Relaxed structures: Pm-3m TmIn3(100) on P-6m2 WC(10-10)

2 cells of TmIn3(100) on 5 of WC(10-10), with [01-1] along [1-21-6]; the film is strained by +0.9% and −1.7% in the plane and +0.5% along its normal. The learned potential PET-MAD placed the film on the substrate, for up to three pairs of terminations. DFT then relaxed up to 6 Å on each side of the interface, with the rest of the substrate held and the rest of the film rigid, and the same atoms of each slab alone.

The interface (25 C, 18 In, 6 Tm and 25 W atoms), relaxed in r2SCAN+rVV10:
74
Lattice="-5.6658 2.9049 0 -2.8329 -5.8098 0 0 0 38.4" pbc="T T F"
W -5.668 -2.905 6.914
W -2.835 -2.905 6.914
W -5.668 0 6.914
W -2.835 0 6.914
W -0.002 0 6.914
C -4.253 -4.358 7.64
C -7.086 -1.453 7.64
C -4.253 -1.453 7.64
C -1.42 -1.453 7.64
C -4.253 1.452 7.64
W -2.834 -4.357 9.345
W -5.667 -1.452 9.345
W -2.834 -1.452 9.345
W -5.667 1.452 9.345
W -2.834 1.452 9.345
C -7.087 -2.905 10.201
C -4.254 -2.905 10.201
C -1.421 -2.905 10.201
C -4.254 0 10.201
C -1.421 0 10.201
W -5.666 -2.905 11.875
W -2.833 -2.905 11.875
W -5.666 0 11.875
W -2.833 0 11.875
W 0 0 11.875
C -4.249 -4.357 12.714
C -7.082 -1.452 12.714
C -4.249 -1.452 12.714
C -1.416 -1.452 12.714
C -4.249 1.452 12.714
W -5.663 -4.356 14.398
W -2.835 -4.359 14.398
W -5.667 -1.456 14.386
W -2.833 -1.452 14.393
W -5.665 1.455 14.386
C -7.082 -2.905 15.244
C -4.249 -2.9 15.239
C -1.429 -2.909 15.212
C -4.237 0.004 15.212
C -1.417 -0.005 15.239
W -5.666 0.001 16.845
W -5.657 -2.905 16.93
W -2.833 -2.913 16.928
W -2.832 0.006 16.927
W -0.009 0.001 16.928
C -4.249 -4.358 17.579
C -1.399 -1.482 17.668
C -7.054 -1.432 17.682
C -4.269 -1.422 17.671
C -4.277 1.431 17.681
Tm -5.674 -0.024 19.628
In -7.087 -2.921 19.659
In -2.834 -1.461 19.653
Tm -4.25 -4.367 19.81
In -2.125 -3.606 21.995
In -4.991 -2.191 21.984
In -0.68 -0.742 21.983
In -3.548 0.673 21.991
Tm -4.253 -4.37 24.238
In -7.086 -2.917 24.242
In -2.836 -1.464 24.247
Tm -5.669 -0.012 24.235
In -2.128 -3.643 26.516
In -4.961 -2.191 26.516
In -0.712 -0.739 26.516
In -3.545 0.714 26.516
Tm -4.255 -4.371 28.795
Tm -5.671 -0.014 28.795
In -7.088 -2.916 28.925
In -2.839 -1.464 28.925
In -2.128 -3.645 31.296
In -4.96 -2.193 31.287
In -0.711 -0.741 31.287
In -3.544 0.712 31.296

The strained slab of Pm-3m TmIn3(100) alone (18 In and 6 Tm atoms), relaxed in r2SCAN+rVV10:
24
Lattice="-5.6658 2.9049 0 -2.8329 -5.8098 0 0 0 25.6" pbc="T T F"
In -7.088 -2.917 7.006
In -2.839 -1.464 7.006
Tm -4.256 -4.369 7.179
Tm -5.672 -0.012 7.179
In -2.131 -3.643 9.364
In -4.963 -2.191 9.356
In -0.714 -0.738 9.356
In -3.547 0.714 9.364
Tm -4.254 -4.368 11.662
In -7.088 -2.916 11.674
In -2.838 -1.464 11.674
Tm -5.671 -0.011 11.662
In -2.129 -3.642 13.936
In -4.962 -2.189 13.936
In -0.713 -0.737 13.936
In -3.546 0.716 13.936
Tm -4.256 -4.37 16.215
Tm -5.673 -0.012 16.215
In -7.09 -2.915 16.345
In -2.841 -1.462 16.345
In -2.129 -3.644 18.716
In -4.961 -2.192 18.707
In -0.712 -0.739 18.707
In -3.546 0.714 18.716

The interface (25 C, 18 In, 6 Tm and 25 W atoms), relaxed in r2SCAN+rVV10:
74
Lattice="-5.6658 2.9049 0 -2.8329 -5.8098 0 0 0 38.4" pbc="T T F"
W -5.668 -2.905 6.912
W -2.835 -2.905 6.912
W -5.668 0 6.912
W -2.835 0 6.912
W -0.002 0 6.912
C -4.253 -4.358 7.638
C -7.086 -1.453 7.638
C -4.253 -1.453 7.638
C -1.42 -1.453 7.638
C -4.253 1.452 7.638
W -2.834 -4.357 9.343
W -5.667 -1.452 9.343
W -2.834 -1.452 9.343
W -5.667 1.452 9.343
W -2.834 1.452 9.343
C -7.087 -2.905 10.199
C -4.254 -2.905 10.199
C -1.421 -2.905 10.199
C -4.254 0 10.199
C -1.421 0 10.199
W -5.666 -2.905 11.873
W -2.833 -2.905 11.873
W -5.666 0 11.873
W -2.833 0 11.873
W 0 0 11.873
C -4.249 -4.357 12.712
C -7.082 -1.452 12.712
C -4.249 -1.452 12.712
C -1.416 -1.452 12.712
C -4.249 1.452 12.712
W -5.665 -4.354 14.387
W -2.833 -4.356 14.39
W -5.666 -1.451 14.387
W -2.832 -1.448 14.392
W -5.665 1.453 14.389
C -7.081 -2.903 15.223
C -4.251 -2.902 15.23
C -1.417 -2.903 15.228
C -4.249 0.002 15.219
C -1.415 0.003 15.23
W -2.828 -5.801 16.904
W -5.662 -2.906 16.908
W -2.83 -2.901 16.9
W -5.666 -0.002 16.898
W -2.834 0.009 16.904
C -4.242 -4.336 17.629
C -7.081 -1.462 17.62
C -4.224 -1.443 17.63
C -4.275 1.449 17.581
C -1.413 -1.446 17.663
In -2.932 -1.03 19.643
In -5.501 1.082 19.643
In -4.393 -3.729 19.775
In -6.963 -1.869 19.802
In -0.76 0.12 22.017
Tm -2.178 -2.773 22.1
In -4.981 -1.273 22.084
Tm -3.573 1.609 22.086
In -4.299 -3.473 24.335
In -7.149 -2.036 24.329
In -2.849 -0.568 24.336
In -5.703 0.874 24.328
Tm -2.172 -2.749 26.579
In -5.005 -1.297 26.579
In -0.756 0.156 26.579
Tm -3.589 1.608 26.579
In -4.302 -3.476 28.922
In -7.135 -2.022 28.927
In -2.886 -0.569 28.927
In -5.718 0.882 28.922
Tm -2.177 -2.749 31.172
Tm -3.593 1.608 31.172
In -5.009 -1.297 31.31
In -0.759 0.155 31.31

The strained slab of Pm-3m TmIn3(100) alone (18 In and 6 Tm atoms), relaxed in r2SCAN+rVV10:
24
Lattice="-5.6658 2.9049 0 -2.8329 -5.8098 0 0 0 25.6" pbc="T T F"
In -4.268 -3.45 7.027
In -7.101 -1.998 7.039
In -2.851 -0.545 7.039
In -5.685 0.907 7.027
In -4.977 -1.271 9.366
In -0.728 0.182 9.366
Tm -2.144 -2.724 9.486
Tm -3.561 1.634 9.485
In -4.268 -3.45 11.715
In -7.101 -1.997 11.709
In -2.853 -0.544 11.709
In -5.685 0.908 11.715
Tm -2.143 -2.723 13.984
In -4.976 -1.27 13.984
In -0.727 0.182 13.984
Tm -3.56 1.635 13.984
In -4.273 -3.449 16.327
In -7.107 -1.995 16.332
In -2.857 -0.543 16.332
In -5.69 0.908 16.327
Tm -2.148 -2.723 18.577
Tm -3.564 1.635 18.577
In -4.98 -1.27 18.715
In -0.731 0.182 18.715
